CdBi3N (Pm-3m)

CdBi3N was built from MgSc3N (Pm-3m; itself a constructed crystal) by replacing Mg by Cd, then replacing Sc by Bi.

How was it computed?
Our DFT code relaxed the cell in PBEsol, with our DFT code's soft PAW datasets, plane waves to 420 eV, Gaussian smearing of 0.1 eV. A copy was also relaxed with the hybrid HSE06 (our DFT code), the machine-learned potential MACE-MPA-0 and r2SCAN (our DFT code).

Computing times, on virtual CPUs of a shared AMD EPYC server
Method | k-points | One run
PBEsol (our DFT code) | 8×8×8 | 15 s on 1 CPU
r2SCAN (our DFT code) | 8×8×8 | 12 s on 1 CPU
TM (VASP) | 8×8×8 | not given
HSE06 (our DFT code) | 8×8×8 | 76 s on 8 CPUs
HISS (our DFT code) | 8×8×8 | 92 s on 8 CPUs
MACE-MPA-0 | n/a | under 1 s on 1 CPU
One run is the wall time to compute the 5-atom cell from scratch, at fixed geometry with those k-points, plus any analysis of its bands, orbitals and charges, which differs between methods.

A machine-learned potential finds that this structure, once disturbed, distorts and gains at least 63 meV per atom. PBEsol: This metal's shear constants change too much with the k-mesh or smearing to give. HSE06 tends to make a metal's bands too wide and its moments too large, so a GGA is often nearer to measurement. The density of states is a broadened average over interpolated bands, and can be 20% or more from the value at the Fermi level itself.

Where are the atoms?
Cubic, Pm-3m (No. 221), with a = 4.925 Å
N 1b (1/2, 1/2, 1/2)
Cd 1a (0, 0, 0)
Bi 3c (0, 1/2, 1/2)

What does the calculation predict?
Property | Method and value
Formation energy (eV/atom) | PBEsol gives 0.484, HSE06 gives 0.648, MACE-MPA-0 gives 0.535, r2SCAN gives 0.616
Volume per atom (Å³) | PBEsol gives 23.89, HSE06 gives 24.20, MACE-MPA-0 gives 25.32, r2SCAN gives 24.55
Density of states at E_F (states/eV per atom) | PBEsol gives 0.56, HSE06 gives 0.54, r2SCAN gives 0.61
Highest phonon at Γ (cm⁻¹) | PBEsol gives 76, HSE06 gives 80, MACE-MPA-0 gives 70, r2SCAN gives 70

It has no band gap in PBEsol, and the states at the Fermi level are mainly Bi p. It has none in HSE06 or HISS either.

What is known of its stability?
At 0 K, PBEsol finds it unstable, with imaginary vibration at the zone centre (down to 120i cm⁻¹). In PBEsol it is unstable against its elements.